Relaxed structures: I4/m Ba2CaWO6(001) on Pnma SrSnO3(010)

1 cell of Ba2CaWO6(001) on 1 of SrSnO3(010), with [010] along [001]; the film is strained by −3.5% and −3.5% in the plane and +2.5% along its normal. The learned potential PET-MAD placed the film on the substrate, for up to three pairs of terminations. DFT then relaxed up to 6 Å on each side of the interface, with the rest of the substrate held and the rest of the film rigid, and the same atoms of each slab alone.

The interface (10 Ba, 5 Ca, 60 O, 10 Sn, 10 Sr and 5 W atoms), relaxed in r2SCAN+rVV10:
100
Lattice="5.7181 0 0 0 5.7189 0 0 0 53.76" pbc="T T F"
O 0.296 0.087 6.842
O 2.564 2.946 6.843
Sr 0.093 2.667 7.018
Sr 2.773 5.524 7.018
O 4.036 1.17 8.642
O 4.541 4.031 8.639
Sn 2.87 2.846 8.856
Sn 5.71 5.705 8.855
O 1.186 1.665 9.135
O 1.673 4.523 9.133
Sr 2.837 0.162 10.913
O 3.232 2.777 10.885
Sr 0.024 3.024 10.913
O 5.347 5.635 10.885
O 1.242 1.615 12.624
O 1.617 4.475 12.624
Sn 0 0 12.907
Sn 2.859 2.859 12.907
O 4.101 1.244 13.189
O 4.476 4.103 13.189
O 0.38 0.071 14.927
Sr 5.689 2.712 14.927
O 2.479 2.93 14.927
Sr 2.888 5.571 14.927
O 4.101 1.244 16.665
O 4.476 4.103 16.665
Sn 0 0 16.947
Sn 2.859 2.859 16.947
O 1.242 1.615 17.229
O 1.617 4.475 17.229
Sr 2.83 0.148 18.967
O 3.24 2.789 18.967
Sr 0.029 3.007 18.967
O 5.338 5.648 18.967
O 1.232 1.628 20.717
O 1.627 4.484 20.721
Sn 5.71 0.002 20.979
Sn 2.865 2.86 20.982
O 4.083 1.23 21.254
O 4.488 4.089 21.257
O 0.334 0.063 22.987
Sr 5.706 2.73 23.017
O 2.533 2.913 23.008
Sr 2.867 5.588 23.013
O 4.131 1.243 24.826
O 4.448 4.136 24.822
Sn 2.842 2.843 25.029
Sn 0.005 5.705 25.01
O 1.237 1.578 25.176
O 1.571 4.453 25.175
O 3 2.851 27.026
Ba 2.84 0.025 27.125
Ba 5.711 2.883 27.128
O 5.613 0.009 27.239
O 1.528 1.101 29.233
Ca 2.847 2.883 29.248
O 1.059 4.196 29.248
W 5.691 0.025 29.286
O 4.635 1.584 29.32
O 4.139 4.677 29.325
O 0.02 0.021 31.211
Ba 2.839 0.038 31.426
Ba 5.704 2.896 31.429
O 2.835 2.89 31.619
Ca 5.702 0.032 33.561
O 3.986 1.386 33.556
O 1.338 1.75 33.568
W 2.843 2.892 33.563
O 4.347 4.035 33.568
O 1.697 4.393 33.565
O 2.845 2.888 35.513
Ba 2.844 0.033 35.712
Ba 5.701 2.891 35.711
O 5.7 0.034 35.911
W 5.702 0.032 37.86
O 1.488 1.175 37.865
O 4.556 1.533 37.861
Ca 2.843 2.892 37.858
O 1.127 4.246 37.853
O 4.197 4.609 37.865
O 5.704 0.029 39.81
Ba 2.842 0.032 40.008
Ba 5.703 2.892 40.009
O 2.841 2.893 40.208
Ca 5.702 0.03 42.098
O 3.916 1.325 42.128
O 1.773 4.457 42.136
O 1.28 1.815 42.186
W 2.843 2.891 42.184
O 4.412 3.962 42.187
O 2.844 2.887 44.118
Ba 2.844 0.036 44.314
Ba 5.703 2.893 44.324
O 5.703 0.032 44.423
O 1.312 4.403 46.148
O 4.379 1.385 46.154
W 5.702 0.033 46.297
Ca 2.842 2.892 46.724
O 1.21 1.233 46.92
O 4.479 4.55 46.915

The strained slab of I4/m Ba2CaWO6(001) alone (10 Ba, 5 Ca, 30 O and 5 W atoms), relaxed in r2SCAN+rVV10:
50
Lattice="5.7181 0 0 0 5.7189 0 0 0 33.6" pbc="T T F"
O 2.693 2.769 6.807
Ba 2.849 0.125 7.046
Ba 0.056 2.91 7.041
O 0.024 0.04 7.186
W 5.705 0.041 9.132
O 4.699 1.656 9.116
Ca 2.849 2.907 9.084
O 4.086 4.76 9.112
O 1.599 1.049 9.176
O 0.99 4.143 9.159
O 5.678 0.037 11.084
Ba 2.844 0.03 11.326
Ba 5.704 2.89 11.325
O 2.846 2.897 11.499
Ca 5.703 0.033 13.444
O 3.987 1.387 13.439
W 2.844 2.892 13.446
O 1.698 4.393 13.448
O 1.339 1.75 13.451
O 4.348 4.035 13.451
O 2.846 2.889 15.397
Ba 2.845 0.033 15.595
Ba 5.702 2.892 15.594
O 5.701 0.034 15.794
W 5.703 0.033 17.743
O 1.489 1.176 17.748
O 4.557 1.534 17.745
Ca 2.844 2.892 17.741
O 1.128 4.247 17.736
O 4.198 4.61 17.748
O 5.705 0.029 19.694
Ba 2.842 0.032 19.891
Ba 5.704 2.893 19.892
O 2.842 2.894 20.091
Ca 5.703 0.031 21.982
O 3.917 1.325 22.011
O 1.774 4.457 22.02
O 1.28 1.815 22.069
W 2.844 2.892 22.067
O 4.413 3.962 22.07
O 2.845 2.888 24.001
Ba 2.845 0.036 24.198
Ba 5.704 2.893 24.207
O 5.704 0.033 24.306
O 4.38 1.386 26.037
O 1.313 4.403 26.031
W 5.703 0.034 26.18
Ca 2.843 2.892 26.607
O 1.211 1.233 26.803
O 4.479 4.551 26.798

The interface (10 Ba, 5 Ca, 60 O, 10 Sn, 10 Sr and 5 W atoms), relaxed in r2SCAN+rVV10:
100
Lattice="5.7181 0 0 0 5.7189 0 0 0 53.76" pbc="T T F"
O 1.213 1.623 6.872
O 1.645 4.479 6.886
Sn 2.814 2.834 7.125
Sn 0.049 5.696 7.128
O 4.166 1.301 7.327
O 4.414 4.16 7.327
Sr 5.685 2.729 9.049
Sr 2.895 5.586 9.05
O 0.363 0.06 9.123
O 2.499 2.912 9.121
O 4.093 1.233 10.844
O 4.484 4.094 10.84
Sn 5.715 0 11.135
Sn 2.863 2.859 11.135
O 1.242 1.615 11.411
O 1.617 4.475 11.411
Sr 2.83 0.148 13.149
O 3.24 2.789 13.149
Sr 0.029 3.007 13.149
O 5.338 5.648 13.149
O 1.242 1.615 14.887
O 1.617 4.475 14.887
Sn 0 0 15.169
Sn 2.859 2.859 15.169
O 4.101 1.244 15.451
O 4.476 4.103 15.451
O 0.38 0.071 17.189
Sr 5.689 2.712 17.189
O 2.479 2.93 17.189
Sr 2.888 5.571 17.189
O 4.101 1.244 18.927
O 4.476 4.103 18.927
Sn 0 0 19.21
Sn 2.859 2.859 19.21
O 1.242 1.615 19.492
O 1.617 4.475 19.492
Sr 2.825 0.154 21.229
O 3.249 2.785 21.216
Sr 0.028 3.015 21.22
O 5.335 5.638 21.232
O 1.23 1.644 22.952
O 1.628 4.471 22.975
Sn 5.706 0 23.243
Sn 2.856 2.858 23.231
O 4.059 1.235 23.518
O 4.462 4.084 23.538
O 0.338 0.095 25.192
Sr 5.684 2.68 25.259
O 2.543 2.896 25.338
Sr 2.83 5.575 25.257
O 3.834 1.248 27.168
O 4.408 3.853 27.151
W 2.805 2.838 27.327
Ca 5.685 5.686 27.334
O 1.818 4.447 27.448
O 1.218 1.828 27.457
O 2.96 2.829 29.256
Ba 2.827 0.028 29.488
Ba 5.69 2.895 29.491
O 5.639 0.017 29.7
W 5.685 0.028 31.644
O 1.536 1.103 31.619
Ca 2.838 2.883 31.64
O 1.056 4.186 31.625
O 4.626 1.599 31.666
O 4.122 4.673 31.666
O 5.7 0.025 33.593
Ba 2.837 0.028 33.79
Ba 5.698 2.888 33.791
O 2.836 2.889 33.99
Ca 5.697 0.028 35.937
O 3.981 1.383 35.933
O 1.334 1.746 35.944
W 2.838 2.888 35.939
O 4.342 4.031 35.944
O 1.692 4.389 35.941
O 2.841 2.884 37.89
Ba 2.839 0.029 38.088
Ba 5.696 2.887 38.087
O 5.696 0.03 38.287
W 5.697 0.028 40.236
O 1.483 1.171 40.241
O 4.551 1.529 40.238
Ca 2.838 2.888 40.234
O 1.122 4.242 40.23
O 4.193 4.605 40.242
O 5.7 0.024 42.177
Ba 2.839 0.032 42.355
Ba 5.698 2.889 42.354
O 2.839 2.892 42.598
O 3.848 1.274 44.536
O 1.231 1.881 44.546
W 2.843 2.89 44.55
O 4.458 3.892 44.545
Ca 5.701 0.029 44.61
O 1.838 4.503 44.551
O 2.846 2.882 46.498
Ba 2.855 0.035 46.636
Ba 5.703 2.889 46.638
O 5.673 0.028 46.888

The strained slab of I4/m Ba2CaWO6(001) alone (10 Ba, 5 Ca, 30 O and 5 W atoms), relaxed in r2SCAN+rVV10:
50
Lattice="5.7181 0 0 0 5.7189 0 0 0 33.6" pbc="T T F"
O 1.611 1.686 6.812
O 4.061 4.083 6.796
Ca 5.695 0.026 6.988
W 2.838 2.887 7.429
O 4.16 1.537 7.572
O 1.514 4.236 7.573
O 2.843 2.892 9.301
Ba 2.836 0.028 9.406
Ba 5.698 2.885 9.407
O 5.693 0.025 9.604
W 5.695 0.027 11.545
O 1.55 1.095 11.535
O 4.122 4.68 11.54
O 4.632 1.6 11.586
Ca 2.837 2.887 11.622
O 1.042 4.174 11.584
O 5.698 0.026 13.516
Ba 2.835 0.029 13.713
Ba 5.696 2.889 13.714
O 2.834 2.89 13.913
Ca 5.695 0.029 15.861
O 3.979 1.383 15.856
O 1.332 1.747 15.868
W 2.836 2.889 15.863
O 4.34 4.032 15.867
O 1.69 4.39 15.864
O 2.839 2.885 17.813
Ba 2.837 0.03 18.012
Ba 5.694 2.888 18.01
O 5.694 0.031 18.21
W 5.695 0.029 20.16
O 1.481 1.172 20.165
O 4.549 1.53 20.161
Ca 2.836 2.889 20.158
O 1.12 4.243 20.153
O 4.191 4.606 20.165
O 5.699 0.025 22.101
Ba 2.837 0.033 22.278
Ba 5.696 2.89 22.277
O 2.837 2.893 22.521
Ca 5.699 0.029 24.534
O 3.846 1.275 24.459
O 1.229 1.882 24.469
W 2.841 2.891 24.473
O 4.456 3.893 24.468
O 1.836 4.504 24.474
O 2.844 2.883 26.421
Ba 2.853 0.035 26.559
Ba 5.701 2.89 26.561
O 5.671 0.029 26.811

The interface (10 Ba, 5 Ca, 60 O, 10 Sn, 10 Sr and 5 W atoms), relaxed in r2SCAN+rVV10:
100
Lattice="5.7181 0 0 0 5.7189 0 0 0 53.76" pbc="T T F"
O 0.296 0.087 6.787
O 2.564 2.946 6.788
Sr 0.093 2.667 6.963
Sr 2.773 5.524 6.963
O 4.036 1.17 8.587
O 4.541 4.031 8.584
Sn 2.87 2.846 8.801
Sn 5.71 5.705 8.8
O 1.186 1.665 9.08
O 1.673 4.523 9.078
O 3.232 2.777 10.83
O 5.347 5.635 10.829
Sr 2.837 0.162 10.858
Sr 0.024 3.024 10.857
O 1.242 1.615 12.569
O 1.617 4.475 12.569
Sn 0 0 12.851
Sn 2.859 2.859 12.851
O 4.101 1.244 13.134
O 4.476 4.103 13.134
O 0.38 0.071 14.872
Sr 5.689 2.712 14.872
O 2.479 2.93 14.872
Sr 2.888 5.571 14.872
O 4.101 1.244 16.61
O 4.476 4.103 16.61
Sn 0 0 16.892
Sn 2.859 2.859 16.892
O 1.242 1.615 17.174
O 1.617 4.475 17.174
Sr 2.83 0.148 18.912
O 3.24 2.789 18.912
Sr 0.029 3.007 18.912
O 5.338 5.648 18.912
O 1.236 1.624 20.612
O 1.618 4.48 20.711
Sn 5.71 0.022 20.924
Sn 2.864 2.851 20.923
O 4.076 1.219 21.14
O 4.469 4.111 21.271
O 0.343 0.189 22.936
O 2.522 2.723 22.932
Sr 5.705 2.793 23.015
Sr 2.869 5.628 22.971
O 4.245 1.372 24.63
O 1.431 4.28 24.816
Sn 2.833 2.818 24.929
O 4.29 4.242 24.934
Sn 0.002 5.693 24.927
O 1.379 1.435 25.408
O 0.018 0.174 27.078
O 2.746 2.69 27.079
Ca 4.214 4.317 27.363
W 1.364 1.45 27.482
O 0.107 2.79 27.737
O 2.625 0.11 27.771
O 1.354 1.459 29.423
Ba 4.22 1.457 29.572
Ba 1.356 4.313 29.591
O 4.222 4.306 29.779
O 2.645 3.246 31.714
W 4.217 4.313 31.729
O 0.07 5.381 31.712
O 3.154 0.166 31.75
Ca 1.357 1.454 31.753
O 5.28 2.741 31.758
O 4.217 4.312 33.686
Ba 4.215 1.457 33.884
Ba 1.354 4.316 33.883
O 1.354 1.458 34.083
O 5.569 0.315 36.037
W 1.355 1.456 36.032
O 2.86 2.599 36.037
O 0.209 2.958 36.034
Ca 4.215 4.316 36.03
O 2.498 5.67 36.026
O 1.358 1.453 37.983
Ba 4.213 1.456 38.18
Ba 1.356 4.316 38.181
O 4.213 4.317 38.38
O 3.068 0.098 40.331
Ca 1.355 1.456 40.327
O 5.357 2.811 40.322
O 2.71 3.174 40.334
W 4.215 4.316 40.329
O 0 5.459 40.334
O 4.218 4.311 42.27
Ba 4.215 1.457 42.447
Ba 1.356 4.319 42.448
O 1.356 1.461 42.691
O 5.466 0.45 44.639
W 1.36 1.459 44.643
O 2.975 2.461 44.638
O 0.355 3.072 44.644
O 2.365 5.562 44.629
Ca 4.218 4.316 44.703
O 1.363 1.451 46.591
Ba 4.22 1.458 46.731
Ba 1.372 4.322 46.729
O 4.19 4.316 46.98
